Relaxed crystal structures

Bi3SBr7 (P3m1), relaxed in r2SCAN+D4:
{"group": "P3m1", "cell": {"a": 8.207, "c": 6.415}, "sites": [["Bi", "3d", 0.1606, 0.8394, 0], ["S", "1a", 0, 0, 0.2255], ["Br", "1b", "1/3", "2/3", 0.7187], ["Br", "3d", 0.5018, 0.4982, 0.2476], ["Br", "3d", 0.8349, 0.1651, 0.7332]]}

LuBiTe3 (P3m1), relaxed in r2SCAN+D4:
{"group": "P3m1", "cell": {"a": 4.326, "c": 10.641}, "sites": [["Te", "1a", 0, 0, 0], ["Bi", "1b", "1/3", "2/3", 0.206], ["Te", "1c", "2/3", "1/3", 0.3662], ["Lu", "1c", "2/3", "1/3", 0.823], ["Te", "1b", "1/3", "2/3", 0.6768]]}

Zr3Ir3BiSb2 (P3m1), relaxed in r2SCAN+D4:
{"group": "P3m1", "cell": {"a": 4.489, "c": 11.012}, "sites": [["Bi", "1a", 0, 0, 0], ["Sb", "1c", "2/3", "1/3", 0.3341], ["Sb", "1b", "1/3", "2/3", 0.6644], ["Ir", "1a", 0, 0, 0.2545], ["Ir", "1c", "2/3", "1/3", 0.5821], ["Ir", "1b", "1/3", "2/3", 0.9106], ["Zr", "1a", 0, 0, 0.5003], ["Zr", "1c", "2/3", "1/3", 0.829], ["Zr", "1b", "1/3", "2/3", 0.1688]]}

Hf3Rh3BiSb2 (P3m1), relaxed in r2SCAN+D4:
{"group": "P3m1", "cell": {"a": 4.444, "c": 10.902}, "sites": [["Bi", "1a", 0, 0, 0], ["Sb", "1c", "2/3", "1/3", 0.3336], ["Sb", "1b", "1/3", "2/3", 0.664], ["Rh", "1a", 0, 0, 0.2542], ["Rh", "1c", "2/3", "1/3", 0.5817], ["Rh", "1b", "1/3", "2/3", 0.9105], ["Hf", "1a", 0, 0, 0.4999], ["Hf", "1c", "2/3", "1/3", 0.8284], ["Hf", "1b", "1/3", "2/3", 0.169]]}

Ti3Ir3Bi2Sb (P3m1), relaxed in r2SCAN+D4:
{"group": "P3m1", "cell": {"a": 4.382, "c": 10.783}, "sites": [["Sb", "1a", 0, 0, 0], ["Bi", "1c", "2/3", "1/3", 0.3329], ["Bi", "1b", "1/3", "2/3", 0.6703], ["Ir", "1a", 0, 0, 0.2438], ["Ir", "1c", "2/3", "1/3", 0.584], ["Ir", "1b", "1/3", "2/3", 0.9227], ["Ti", "1a", 0, 0, 0.5001], ["Ti", "1c", "2/3", "1/3", 0.8385], ["Ti", "1b", "1/3", "2/3", 0.1638]]}

Zr2Ir2BiSb (P3m1), relaxed in r2SCAN+D4:
{"group": "P3m1", "cell": {"a": 4.502, "c": 22.09}, "sites": [["Bi", "1a", 0, 0, 0], ["Bi", "1c", "2/3", "1/3", 0.1691], ["Sb", "1b", "1/3", "2/3", 0.3356], ["Bi", "1a", 0, 0, 0.5026], ["Sb", "1c", "2/3", "1/3", 0.6688], ["Sb", "1b", "1/3", "2/3", 0.833], ["Ir", "1a", 0, 0, 0.1262], ["Ir", "1c", "2/3", "1/3", 0.2959], ["Ir", "1b", "1/3", "2/3", 0.4584], ["Ir", "1a", 0, 0, 0.6293], ["Ir", "1c", "2/3", "1/3", 0.7922], ["Ir", "1b", "1/3", "2/3", 0.9556], ["Zr", "1b", "1/3", "2/3", 0.0837], ["Zr", "1a", 0, 0, 0.2534], ["Zr", "1c", "2/3", "1/3", 0.4179], ["Zr", "1b", "1/3", "2/3", 0.5868], ["Zr", "1a", 0, 0, 0.7517], ["Zr", "1c", "2/3", "1/3", 0.9152]]}
